Relaxed structures: P-3m1 CaI2(0001) on Pnma Ca3SiO(110)

9 cells of CaI2(0001) on 2 of Ca3SiO(110), with [11-20] along [1-11]; the film is strained by −0.9% and −1.2% in the plane and +1.0% along its normal. The learned potential PET-MAD placed the film on the substrate, for up to three pairs of terminations. DFT then relaxed up to 6 Å on each side of the interface, with the rest of the substrate held and the rest of the film rigid, and the same atoms of each slab alone.

The interface (135 Ca, 54 I, 36 O and 36 Si atoms), relaxed in r2SCAN+rVV10:
261
Lattice="6.652 11.4833 0 -6.652 11.4833 0 0 0 57.6" pbc="T T F"
Ca -3.719 7.651 6.632
Ca 2.933 7.651 6.632
Ca -1.254 10.337 6.648
Ca 5.398 10.337 6.648
Si -0.143 7.644 6.725
Si -0.143 19.127 6.725
Ca -1.253 5.028 6.834
Ca -1.253 16.512 6.834
O -3.201 5.813 7.889
O -3.201 17.296 7.889
O -0.02 11.402 8.018
O -0.02 22.885 8.018
Ca -4.951 12.504 8.783
Ca 1.701 12.504 8.783
Ca 1.383 6.289 9.044
Ca 1.383 17.773 9.044
Ca 0.448 9.506 9.141
Ca 0.448 20.99 9.141
Si -3.207 9.744 9.177
Si 3.445 9.744 9.177
Si -0.096 3.702 9.32
Ca -1.86 7.083 9.286
Si -0.096 15.185 9.32
Ca -3.143 15.466 9.337
Ca 3.509 15.466 9.337
Ca -1.86 18.567 9.286
Ca -1.482 12.344 9.401
Ca 5.17 12.344 9.401
O -3.353 13.413 10.458
O 3.299 13.413 10.458
O 0.043 7.637 10.573
O 0.043 19.12 10.573
Ca 1.576 2.887 11.735
Ca 1.576 14.37 11.735
Ca -3.582 11.461 11.804
Ca 3.07 11.461 11.804
Ca -0.216 5.733 11.885
Ca -4.82 8.356 11.868
Ca 1.832 8.356 11.868
Ca -1.46 8.861 11.897
Si -3.331 17.189 11.905
Ca -0.216 17.216 11.885
Si 3.321 17.189 11.905
Ca -1.459 20.344 11.897
Si -6.625 11.511 11.986
Si 0.027 11.511 11.986
Ca -1.707 14.243 11.997
Ca 4.945 14.244 11.997
O 0 3.819 13.225
O -3.326 9.56 13.225
O 3.326 9.56 13.225
O 0 15.302 13.225
Ca 1.707 4.877 14.452
Ca -1.707 10.67 14.525
Ca 4.945 10.67 14.525
Ca 1.707 16.361 14.452
Ca 0.218 1.904 14.576
Ca -3.108 7.649 14.581
Si 0.003 7.638 14.565
Ca 3.544 7.649 14.581
Ca -5.033 10.366 14.632
Ca 1.619 10.366 14.632
Si -3.323 13.398 14.592
Ca 0.218 13.387 14.576
Si 3.329 13.398 14.592
Si 0.003 19.121 14.565
Ca -1.619 4.675 14.704
Ca -1.619 16.159 14.704
O 0 11.476 15.932
O -3.326 17.217 15.932
O 3.326 17.217 15.932
O 0 22.959 15.932
Ca 1.619 6.793 17.16
Ca -1.619 12.585 17.232
Ca 5.033 12.585 17.232
Ca 1.619 18.276 17.16
Si -0.003 3.83 17.299
Si -3.329 9.553 17.272
Ca -0.218 9.564 17.288
Si 3.323 9.553 17.272
Ca -4.945 12.281 17.339
Ca 1.707 12.281 17.339
Ca -3.544 15.302 17.283
Si -0.003 15.314 17.299
Ca 3.108 15.302 17.283
Ca -0.218 21.047 17.288
Ca -1.707 6.591 17.411
Ca -1.707 18.074 17.411
O 0 7.649 18.639
O -3.326 13.391 18.639
O 3.326 13.391 18.639
O 0 19.132 18.639
Ca -1.707 3.017 19.939
Ca -4.945 8.708 19.867
Ca 1.707 8.708 19.867
Ca -1.707 14.501 19.939
Si -3.323 5.745 20.006
Ca 0.218 5.734 19.99
Si 3.329 5.745 20.006
Ca -3.108 11.479 19.995
Si 0.003 11.468 19.979
Ca 3.544 11.479 19.995
Ca -5.033 14.196 20.046
Ca 1.619 14.196 20.046
Ca 0.218 17.218 19.99
Si 0.003 22.951 19.979
Ca -1.619 8.506 20.118
Ca -1.619 19.989 20.118
O 0 3.823 21.346
O -3.326 9.564 21.346
O 3.326 9.564 21.346
O 0 15.306 21.346
Ca -1.619 4.933 22.646
Ca -5.033 10.623 22.574
Ca 1.619 10.623 22.574
Ca -1.619 16.416 22.646
Ca -0.218 1.911 22.702
Ca -3.544 7.649 22.697
Ca 3.108 7.649 22.697
Si -0.003 7.661 22.713
Si -3.329 13.383 22.686
Ca -0.218 13.394 22.702
Si 3.323 13.383 22.686
Si -0.003 19.144 22.713
Ca 1.707 4.628 22.753
Ca -1.707 10.421 22.825
Ca 4.945 10.421 22.825
Ca 1.707 16.111 22.753
O 0 11.479 24.053
O -3.326 17.221 24.053
O 3.326 17.221 24.053
O 0 22.963 24.053
Ca -4.886 12.525 25.228
Ca 1.761 12.538 25.242
Si -0.017 3.797 25.29
Si -0.007 15.266 25.315
Ca 1.477 6.456 25.388
Ca -1.807 6.928 25.391
Si -3.311 9.598 25.386
Ca 0.211 9.564 25.404
Si 3.335 9.58 25.399
Ca 1.475 17.935 25.368
Ca -1.806 18.4 25.39
Ca 0.195 21.046 25.365
Ca 5.098 12.436 25.54
Ca -3.064 15.321 25.466
Ca 3.573 15.33 25.484
Ca -1.542 12.428 25.554
O -0.049 7.657 26.734
O -0.047 19.144 26.674
O -3.283 13.375 26.819
O 3.361 13.363 26.838
Ca 1.47 2.945 27.813
Ca -3.495 11.327 27.947
Ca 3.156 11.288 27.943
Ca 1.49 14.429 27.894
Ca 1.822 19.777 27.946
Ca 1.829 8.217 28.048
Si 0.11 11.55 28.02
Si -6.553 11.576 27.96
Si 3.216 5.572 28.134
Ca -0.454 5.744 28.117
Si 3.188 17.072 28.106
Ca -0.36 17.248 28.125
Ca -1.447 8.959 28.241
Ca -1.424 20.431 28.199
Ca 4.97 14.245 28.47
Ca -1.685 14.286 28.481
O 0.041 3.865 29.222
O 0.038 15.356 29.283
O -3.495 9.512 29.364
O 3.172 9.467 29.421
Ca -5.464 10.293 30.447
Ca 1.264 10.254 30.502
Si 0.163 19.128 30.452
Ca 1.334 4.89 30.559
Ca -3.157 7.639 30.588
Si 0.054 7.579 30.601
Ca 3.806 7.66 30.694
Ca 1.175 16.398 30.752
I 0.007 2.21 33.333
I -2.76 5.831 33.273
I 2.677 5.853 33.397
Ca -0.047 7.389 33.385
I 4.339 9.829 33.494
I -0.084 10.45 33.463
I 2.124 13.724 33.465
I -4.394 9.87 33.558
I -2.257 13.72 33.572
I -0.065 17.512 33.806
Ca 4.41 14.954 35.232
Ca -0.051 22.642 35.24
Ca 2.182 11.167 35.417
Ca -4.486 14.947 35.355
Ca -2.27 11.222 35.5
Ca -0.058 14.955 35.48
Ca 2.188 18.769 35.491
Ca -2.243 18.824 35.561
I -0.07 5.062 36.588
I -2.091 8.535 36.853
I 2.003 8.545 36.89
I -4.585 12.442 37.136
I 4.458 12.462 37.057
I -0.008 12.433 37.245
I -2.327 16.195 37.221
I 2.27 16.161 37.162
I -0.004 20.196 37.163
I -0.033 2.217 40.512
I -2.25 6.044 40.512
I 2.185 6.044 40.512
I -4.467 9.872 40.512
I -0.033 9.872 40.512
I 4.402 9.872 40.512
I -2.25 13.7 40.512
I 2.185 13.7 40.512
I -0.033 17.528 40.512
Ca -0.033 7.32 42.309
Ca -2.25 11.148 42.309
Ca 2.185 11.148 42.309
Ca -4.467 14.976 42.309
Ca -0.033 14.976 42.309
Ca 4.402 14.976 42.309
Ca -2.25 18.804 42.309
Ca 2.185 18.804 42.309
Ca -0.033 22.631 42.309
I -0.033 4.768 44.107
I -2.25 8.596 44.107
I 2.185 8.596 44.107
I -4.467 12.424 44.107
I -0.033 12.424 44.107
I 4.402 12.424 44.107
I -2.25 16.252 44.107
I 2.185 16.252 44.107
I -0.033 20.079 44.107
I -0.037 2.22 47.551
I -2.254 6.047 47.551
I 2.181 6.047 47.551
I -4.471 9.875 47.551
I -0.037 9.875 47.551
I 4.398 9.875 47.551
I -2.254 13.703 47.551
I 2.181 13.703 47.551
I -0.036 17.531 47.551
Ca -0.038 7.324 49.351
Ca -2.255 11.152 49.351
Ca 2.179 11.152 49.351
Ca -4.473 14.98 49.351
Ca -0.038 14.98 49.351
Ca 4.397 14.98 49.351
Ca -2.255 18.808 49.351
Ca 2.179 18.808 49.351
Ca -0.038 22.635 49.351
I -0.037 4.766 51.14
I -2.254 8.594 51.14
I 2.181 8.594 51.14
I -4.471 12.422 51.14
I -0.037 12.422 51.14
I 4.398 12.422 51.14
I -2.254 16.25 51.14
I 2.181 16.25 51.14
I -0.037 20.078 51.14

The strained slab of P-3m1 CaI2(0001) alone (27 Ca and 54 I atoms), relaxed in r2SCAN+rVV10:
81
Lattice="6.652 11.4833 0 -6.652 11.4833 0 0 0 30.72" pbc="T T F"
I -0.05 2.208 6.524
I -2.267 6.036 6.522
I 2.167 6.036 6.522
I -4.484 9.862 6.522
I -0.049 9.863 6.521
I 4.386 9.863 6.522
I -2.266 13.691 6.522
I 2.167 13.689 6.522
I -0.05 17.519 6.519
Ca -0.05 7.308 8.313
Ca -2.266 11.136 8.312
Ca 2.169 11.135 8.312
Ca -4.483 14.964 8.313
Ca -0.048 14.964 8.312
Ca 4.385 14.963 8.313
Ca -2.264 18.791 8.312
Ca 2.167 18.791 8.312
Ca -0.048 22.618 8.313
I -0.05 4.755 10.103
I -2.268 8.581 10.105
I 2.169 8.581 10.107
I -4.484 12.409 10.108
I -0.049 12.41 10.106
I 4.385 12.409 10.107
I -2.267 16.237 10.108
I 2.167 16.237 10.108
I -0.049 20.065 10.108
I -0.044 2.198 13.572
I -2.261 6.025 13.572
I 2.174 6.025 13.572
I -4.478 9.853 13.572
I -0.044 9.853 13.572
I 4.391 9.853 13.572
I -2.261 13.681 13.572
I 2.174 13.681 13.572
I -0.044 17.509 13.572
Ca -0.044 7.301 15.37
Ca -2.261 11.129 15.37
Ca 2.174 11.129 15.37
Ca -4.478 14.957 15.37
Ca -0.044 14.957 15.37
Ca 4.391 14.957 15.37
Ca -2.261 18.785 15.37
Ca 2.174 18.785 15.37
Ca -0.044 22.612 15.37
I -0.044 4.749 17.167
I -2.261 8.577 17.167
I 2.174 8.577 17.167
I -4.478 12.405 17.167
I -0.044 12.405 17.167
I 4.391 12.405 17.167
I -2.261 16.233 17.167
I 2.174 16.233 17.167
I -0.044 20.061 17.167
I -0.048 2.2 20.611
I -2.265 6.028 20.611
I 2.17 6.028 20.611
I -4.482 9.856 20.611
I -0.048 9.856 20.611
I 4.387 9.856 20.611
I -2.265 13.684 20.611
I 2.17 13.684 20.611
I -0.048 17.512 20.611
Ca -0.049 7.305 22.411
Ca -2.266 11.133 22.411
Ca 2.168 11.133 22.411
Ca -4.484 14.961 22.411
Ca -0.049 14.961 22.411
Ca 4.386 14.961 22.411
Ca -2.266 18.789 22.411
Ca 2.168 18.789 22.411
Ca -0.049 22.616 22.411
I -0.048 4.747 24.201
I -2.265 8.575 24.201
I 2.17 8.575 24.201
I -4.482 12.403 24.201
I -0.048 12.403 24.201
I 4.387 12.403 24.201
I -2.265 16.231 24.201
I 2.17 16.231 24.201
I -0.048 20.059 24.201

The interface (135 Ca, 54 I, 36 O and 36 Si atoms), relaxed in r2SCAN+rVV10:
261
Lattice="6.652 11.4833 0 -6.652 11.4833 0 0 0 57.6" pbc="T T F"
Ca -0.414 1.861 6.505
Ca 2.052 4.591 6.549
Ca -0.414 13.344 6.505
Ca 2.053 16.074 6.549
Si -3.466 13.384 6.627
Si 3.186 13.384 6.627
Ca -4.548 10.756 6.751
Ca 2.104 10.756 6.751
O -6.528 11.547 7.788
O 0.124 11.546 7.788
O -3.363 17.154 7.913
O 3.289 17.154 7.913
Ca -1.658 6.782 8.715
Ca -1.658 18.265 8.715
Ca -1.921 12.08 9.019
Ca 4.731 12.08 9.019
Ca -2.882 15.259 9.03
Ca 3.77 15.259 9.03
Si 0.106 4.017 9.054
Ca -5.186 12.829 9.148
Ca 1.466 12.829 9.148
Si 0.106 15.5 9.054
Si -3.42 9.46 9.244
Si 3.232 9.46 9.244
Ca 0.169 9.737 9.242
Ca 0.169 21.22 9.242
Ca 1.819 6.603 9.287
Ca 1.819 18.086 9.287
O -0.032 7.683 10.369
O -0.032 19.166 10.369
O -3.329 13.399 10.481
O 3.323 13.399 10.481
Ca 1.708 3.085 11.709
Ca -0.269 5.743 11.713
Ca -1.726 8.675 11.67
Ca 4.926 8.675 11.67
Ca 1.708 14.569 11.709
Ca -0.269 17.226 11.713
Ca -3.558 11.484 11.787
Si -0.041 11.499 11.82
Ca 3.094 11.484 11.787
Si 6.611 11.499 11.82
Si -3.305 5.743 11.869
Ca 1.626 8.478 11.891
Ca -1.707 14.243 11.9
Ca 4.945 14.244 11.9
Si -3.305 17.227 11.869
Ca 1.626 19.961 11.891
O 0 3.819 13.127
O -3.326 9.56 13.127
O 3.326 9.56 13.127
O 0 15.302 13.127
Ca 1.707 4.877 14.355
Ca -1.707 10.67 14.427
Ca 4.945 10.67 14.427
Ca 1.707 16.361 14.355
Ca 0.218 1.904 14.478
Ca -3.108 7.649 14.483
Si 0.003 7.638 14.467
Ca 3.544 7.649 14.483
Ca -5.033 10.366 14.534
Ca 1.619 10.366 14.534
Si -3.323 13.398 14.494
Ca 0.218 13.387 14.478
Si 3.329 13.398 14.494
Si 0.003 19.121 14.467
Ca -1.619 4.675 14.607
Ca -1.619 16.159 14.607
O 0 11.476 15.834
O -3.326 17.217 15.834
O 3.326 17.217 15.834
O 0 22.959 15.834
Ca 1.619 6.793 17.062
Ca -1.619 12.585 17.135
Ca 5.033 12.585 17.135
Ca 1.619 18.276 17.062
Si -0.003 3.83 17.201
Si -3.329 9.553 17.174
Ca -0.218 9.564 17.19
Si 3.323 9.553 17.174
Ca -4.945 12.281 17.241
Ca 1.707 12.281 17.241
Ca -3.544 15.302 17.186
Si -0.003 15.314 17.201
Ca 3.108 15.302 17.186
Ca -0.218 21.047 17.19
Ca -1.707 6.591 17.314
Ca -1.707 18.074 17.314
O 0 7.649 18.541
O -3.326 13.391 18.541
O 3.326 13.391 18.541
O 0 19.132 18.541
Ca -1.707 3.017 19.842
Ca -4.945 8.708 19.769
Ca 1.707 8.708 19.769
Ca -1.707 14.501 19.842
Si -3.323 5.745 19.908
Ca 0.218 5.734 19.893
Si 3.329 5.745 19.908
Ca -3.108 11.479 19.897
Si 0.003 11.468 19.881
Ca 3.544 11.479 19.897
Ca -5.033 14.196 19.948
Ca 1.619 14.196 19.948
Ca 0.218 17.218 19.893
Si 0.003 22.951 19.881
Ca -1.619 8.506 20.021
Ca -1.619 19.989 20.021
O 0 3.823 21.248
O -3.326 9.564 21.248
O 3.326 9.564 21.248
O 0 15.306 21.248
Ca -1.619 4.933 22.549
Ca -5.033 10.623 22.476
Ca 1.619 10.623 22.476
Ca -1.619 16.416 22.549
Ca -0.218 1.911 22.604
Ca -3.544 7.649 22.6
Ca 3.108 7.649 22.6
Si -0.003 7.661 22.615
Si -3.329 13.383 22.589
Ca -0.218 13.394 22.604
Si 3.323 13.383 22.589
Si -0.003 19.144 22.615
Ca 1.707 4.628 22.655
Ca -1.707 10.421 22.728
Ca 4.945 10.421 22.728
Ca 1.707 16.111 22.655
O 0 11.479 23.956
O -3.326 17.221 23.956
O 3.326 17.221 23.956
O 0 22.963 23.956
Ca -1.61 6.837 25.184
Si -3.34 9.56 25.239
Si 3.301 9.553 25.238
Ca 1.577 12.648 25.243
Ca -1.611 18.325 25.183
Si 0.026 3.85 25.293
Ca 4.85 12.224 25.325
Ca -5.08 12.648 25.271
Ca -3.118 15.32 25.313
Si 0.025 15.325 25.287
Ca 3.529 15.32 25.291
Ca 1.728 6.663 25.412
Ca 0.257 9.589 25.374
Ca -1.799 12.229 25.35
Ca 1.741 18.169 25.408
Ca 0.264 21.08 25.385
O 3.292 13.412 26.593
O 0.029 7.645 26.738
O -3.362 13.421 26.655
O 0.042 19.134 26.733
Ca -1.831 8.737 27.798
Ca 4.838 8.727 27.808
Ca -0.116 17.068 27.823
Ca -0.196 5.589 27.863
Si -3.234 5.853 27.892
Ca 5.149 14.03 27.914
Si -3.202 17.328 27.871
Ca 2.923 11.523 28.037
Ca -1.487 14.023 27.963
Si 6.542 11.346 28.053
Si -0.137 11.351 28.083
Ca -3.749 11.545 28.076
Ca 1.907 14.696 28.111
Ca 1.878 3.254 28.153
Ca 1.666 8.529 28.334
Ca 1.673 20.038 28.364
O 3.352 9.629 29.168
O -3.276 9.67 29.201
O -0.155 3.777 29.302
O -0.132 15.269 29.305
Ca -2.013 16.149 30.337
Ca -2.12 4.552 30.421
Si 3.473 13.393 30.397
Ca 0.213 1.918 30.568
Ca -2.043 10.718 30.588
Si -3.228 13.5 30.561
Ca 0.464 13.484 30.632
Ca 4.46 10.673 30.651
I 0.818 4.314 33.177
Ca -3.26 14.08 33.31
I -0.583 15.74 33.305
I 3.564 8.014 33.366
I -0.913 7.963 33.54
I -3.123 11.099 33.649
I 1.212 11.736 33.593
I 5.854 11.713 33.592
I 1.28 19.411 33.597
I 3.473 15.618 33.69
Ca 1.331 6.644 35.246
Ca 3.516 10.491 35.341
Ca -0.939 18.145 35.342
Ca -0.893 2.884 35.409
Ca -3.134 6.685 35.427
Ca 1.27 14.297 35.47
Ca -5.357 10.39 35.615
Ca -0.877 10.446 35.62
I -3.153 16.652 36.716
I -5.191 13.141 36.855
I -1.028 13.116 37.004
I -0.844 5.443 37.141
I 3.552 13.012 37.138
I 1.423 9.108 37.154
I 1.257 16.896 37.167
I -1.026 20.636 37.193
I -3.112 9.117 37.339
I 1.317 4.094 40.567
I -0.9 7.921 40.567
I 3.534 7.921 40.567
I -3.118 11.749 40.567
I 1.317 11.749 40.567
I 5.752 11.749 40.567
I -0.9 15.577 40.567
I 3.534 15.577 40.567
I 1.317 19.405 40.567
Ca -0.9 2.818 42.364
Ca -3.118 6.645 42.364
Ca 1.317 6.645 42.364
Ca -5.335 10.473 42.364
Ca -0.901 10.473 42.364
Ca 3.534 10.473 42.364
Ca -3.118 14.301 42.364
Ca 1.317 14.301 42.364
Ca -0.901 18.129 42.364
I -0.9 5.37 44.162
I -3.118 9.197 44.162
I 1.317 9.197 44.162
I -5.335 13.025 44.162
I -0.9 13.025 44.162
I 3.534 13.025 44.162
I -3.118 16.853 44.162
I 1.317 16.853 44.162
I -0.9 20.681 44.162
I 1.313 4.091 47.606
I -0.904 7.918 47.606
I 3.53 7.918 47.606
I -3.122 11.746 47.606
I 1.313 11.746 47.606
I 5.748 11.746 47.606
I -0.904 15.574 47.606
I 3.53 15.574 47.606
I 1.313 19.402 47.606
Ca -0.906 2.814 49.406
Ca -3.123 6.641 49.406
Ca 1.311 6.641 49.406
Ca -5.34 10.469 49.406
Ca -0.906 10.469 49.406
Ca 3.529 10.469 49.406
Ca -3.123 14.297 49.406
Ca 1.312 14.297 49.406
Ca -0.906 18.125 49.406
I -0.904 5.371 51.196
I -3.122 9.199 51.196
I 1.313 9.199 51.196
I -5.339 13.027 51.196
I -0.904 13.027 51.196
I 3.53 13.027 51.196
I -3.122 16.855 51.196
I 1.313 16.855 51.196
I -0.904 20.683 51.196

The interface (135 Ca, 54 I, 36 O and 36 Si atoms), relaxed in r2SCAN+rVV10:
261
Lattice="6.652 11.4833 0 -6.652 11.4833 0 0 0 60.48" pbc="T T F"
Ca 2.184 4.585 7.825
Ca 2.184 16.068 7.825
Si -3.338 13.389 7.898
Si 3.314 13.389 7.898
Ca -0.356 1.978 7.975
Ca -0.356 13.462 7.975
Ca -2.307 10.701 8.132
Ca 4.345 10.701 8.132
O -0.299 11.503 9.149
O 6.353 11.503 9.149
O -3.356 17.12 9.292
O 3.296 17.12 9.292
Ca -1.665 6.734 10.149
Ca -1.665 18.217 10.149
Ca -4.895 12.466 10.211
Ca 1.757 12.466 10.211
Ca 0.248 9.638 10.406
Ca -2.93 15.206 10.396
Ca 3.722 15.206 10.396
Ca 0.248 21.121 10.406
Si 0.124 3.856 10.479
Si 0.124 15.339 10.479
Si -3.322 9.512 10.645
Si 3.33 9.512 10.645
Ca 1.812 6.502 10.683
Ca 1.812 17.986 10.683
Ca -1.593 12.27 10.82
Ca 5.059 12.27 10.82
O 0.019 7.655 11.731
O 0.02 19.138 11.731
O -3.321 13.365 11.873
O 3.331 13.365 11.873
Ca 1.633 2.977 13.003
Ca 1.633 14.46 13.003
Ca -0.243 5.728 13.123
Ca -1.65 8.704 13.06
Ca 5.002 8.704 13.06
Ca -0.242 17.211 13.123
Si -3.294 5.72 13.245
Ca 1.676 8.475 13.239
Ca -3.593 11.475 13.208
Si 0.006 11.464 13.244
Ca 3.059 11.475 13.208
Si -3.294 17.203 13.245
Ca 1.677 19.958 13.239
Si 0.006 22.947 13.244
Ca -1.707 14.243 13.299
Ca 4.945 14.244 13.299
O 0 3.819 14.527
O -3.326 9.56 14.527
O 3.326 9.56 14.527
O 0 15.302 14.527
Ca 1.707 4.877 15.755
Ca -1.707 10.67 15.827
Ca 4.945 10.67 15.827
Ca 1.707 16.361 15.755
Ca 0.218 1.904 15.878
Ca -3.108 7.649 15.883
Si 0.003 7.638 15.867
Ca 3.544 7.649 15.883
Ca -5.033 10.366 15.934
Ca 1.619 10.366 15.934
Si -3.323 13.398 15.894
Ca 0.218 13.387 15.878
Si 3.329 13.398 15.894
Si 0.003 19.121 15.867
Ca -1.619 4.675 16.007
Ca -1.619 16.159 16.007
O 0 11.476 17.234
O -3.326 17.217 17.234
O 3.326 17.217 17.234
O 0 22.959 17.234
Ca 1.619 6.793 18.462
Ca -1.619 12.585 18.534
Ca 5.033 12.585 18.534
Ca 1.619 18.276 18.462
Si -0.003 3.83 18.601
Si -3.329 9.553 18.574
Ca -0.218 9.564 18.59
Si 3.323 9.553 18.574
Ca -4.945 12.281 18.641
Ca 1.707 12.281 18.641
Ca -3.544 15.302 18.585
Si -0.003 15.314 18.601
Ca 3.108 15.302 18.585
Ca -0.218 21.047 18.59
Ca -1.707 6.591 18.714
Ca -1.707 18.074 18.714
O 0 7.649 19.941
O -3.326 13.391 19.941
O 3.326 13.391 19.941
O 0 19.132 19.941
Ca -1.707 3.017 21.242
Ca -4.945 8.708 21.169
Ca 1.707 8.708 21.169
Ca -1.707 14.501 21.242
Si -3.323 5.745 21.308
Ca 0.218 5.734 21.293
Si 3.329 5.745 21.308
Ca -3.108 11.479 21.297
Si 0.003 11.468 21.281
Ca 3.544 11.479 21.297
Ca -5.033 14.196 21.348
Ca 1.619 14.196 21.348
Ca 0.218 17.218 21.293
Si 0.003 22.951 21.281
Ca -1.619 8.506 21.421
Ca -1.619 19.989 21.421
O 0 3.823 22.648
O -3.326 9.564 22.648
O 3.326 9.564 22.648
O 0 15.306 22.648
Ca -1.619 4.933 23.949
Ca -5.033 10.623 23.876
Ca 1.619 10.623 23.876
Ca -1.619 16.416 23.949
Ca -0.218 1.911 24.004
Ca -3.544 7.649 24
Ca 3.108 7.649 24
Si -0.003 7.661 24.015
Si -3.329 13.383 23.989
Ca -0.218 13.394 24.004
Si 3.323 13.383 23.989
Si -0.003 19.144 24.015
Ca 1.707 4.628 24.055
Ca -1.707 10.421 24.128
Ca 4.945 10.421 24.128
Ca 1.707 16.111 24.055
O 0 11.479 25.356
O -3.326 17.221 25.356
O 3.326 17.221 25.356
O 0 22.963 25.356
Ca -4.848 12.422 26.529
Ca 1.809 12.418 26.532
Si -0.02 3.842 26.649
Ca -1.73 6.835 26.701
Si -3.333 9.549 26.686
Si 3.317 9.549 26.684
Ca 0.146 9.566 26.748
Ca -3.151 15.306 26.691
Si -0.021 15.326 26.652
Ca 3.508 15.306 26.701
Ca -1.728 18.316 26.702
Ca 0.154 21.049 26.748
Ca 1.607 6.593 26.754
Ca 1.611 18.079 26.76
Ca -1.546 12.42 26.858
Ca 5.106 12.416 26.866
O -3.305 13.406 27.988
O 3.348 13.401 28.002
O -0.019 7.616 28.166
O -0.014 19.103 28.168
Ca 1.497 2.77 29.121
Ca 1.496 14.252 29.119
Si 3.251 5.752 29.3
Si 0.006 11.42 29.266
Si 3.252 17.229 29.314
Si 0.01 22.904 29.265
Ca -0.154 5.575 29.377
Ca -1.671 8.773 29.442
Ca 4.979 8.778 29.43
Ca -3.429 11.508 29.419
Ca 3.213 11.503 29.442
Ca -0.143 17.069 29.382
Ca 1.777 8.548 29.482
Ca -4.875 8.564 29.503
Ca 4.79 14.429 29.702
Ca -1.864 14.451 29.667
O -3.308 9.609 30.639
O 3.333 9.59 30.633
O 0.171 3.686 30.718
O 0.173 15.174 30.71
Ca 0.122 1.586 31.838
Ca 2.091 4.485 31.785
Ca 0.048 13.097 31.829
Ca 2.078 15.95 31.798
Si -3.482 13.312 31.854
Si 3.137 13.274 31.897
Ca -3.253 10.549 32.518
Ca 3.313 10.454 32.54
I -1.364 4.455 34.997
I -3.618 8.328 35.029
I 0.78 15.967 35.004
I 0.86 8.373 35.071
I -3.629 15.982 35.105
I -1.459 19.879 35.085
I -5.902 12.03 35.211
I -1.335 12.018 35.178
I 3.032 11.991 35.427
Ca -1.358 6.981 36.838
Ca 3.06 14.7 36.84
Ca 0.793 3.203 36.901
Ca 3.019 7.028 36.938
Ca -1.412 14.668 36.88
Ca 0.776 18.511 36.861
Ca -3.616 10.833 37.018
Ca 0.814 10.785 37.166
Ca 5.247 10.811 37.184
I 3.027 17.245 38.599
I 0.797 5.739 38.693
I -3.619 13.425 38.691
I 0.817 13.487 38.701
I 5.244 13.489 38.75
I -1.387 17.213 38.66
I -1.458 9.447 38.761
I 0.871 20.954 38.778
I 3.031 9.446 38.878
I -1.402 4.454 42.173
I -3.619 8.281 42.173
I 0.815 8.281 42.173
I -5.837 12.109 42.173
I -1.402 12.109 42.173
I 3.033 12.109 42.173
I -3.619 15.937 42.173
I 0.815 15.937 42.173
I -1.402 19.765 42.173
Ca 0.815 3.178 43.97
Ca -1.402 7.006 43.97
Ca 3.033 7.005 43.97
Ca -3.619 10.833 43.97
Ca 0.815 10.833 43.97
Ca 5.25 10.833 43.97
Ca -1.402 14.661 43.97
Ca 3.033 14.661 43.97
Ca 0.815 18.489 43.97
I 0.815 5.73 45.768
I -1.402 9.557 45.768
I 3.033 9.557 45.768
I -3.619 13.385 45.768
I 0.815 13.385 45.768
I 5.25 13.385 45.768
I -1.402 17.213 45.768
I 3.033 17.213 45.768
I 0.815 21.041 45.768
I -1.406 4.451 49.212
I -3.623 8.278 49.212
I 0.812 8.278 49.212
I -5.84 12.106 49.212
I -1.406 12.106 49.212
I 3.029 12.106 49.212
I -3.623 15.934 49.212
I 0.812 15.934 49.212
I -1.406 19.762 49.212
Ca 0.81 3.174 51.012
Ca -1.407 7.002 51.012
Ca 3.027 7.002 51.012
Ca -3.625 10.829 51.012
Ca 0.81 10.829 51.012
Ca 5.245 10.829 51.012
Ca -1.407 14.657 51.012
Ca 3.027 14.657 51.012
Ca 0.81 18.485 51.012
I 0.811 5.731 52.801
I -1.406 9.559 52.801
I 3.029 9.559 52.801
I -3.623 13.387 52.801
I 0.811 13.387 52.801
I 5.246 13.387 52.801
I -1.406 17.215 52.801
I 3.029 17.215 52.801
I 0.811 21.043 52.801
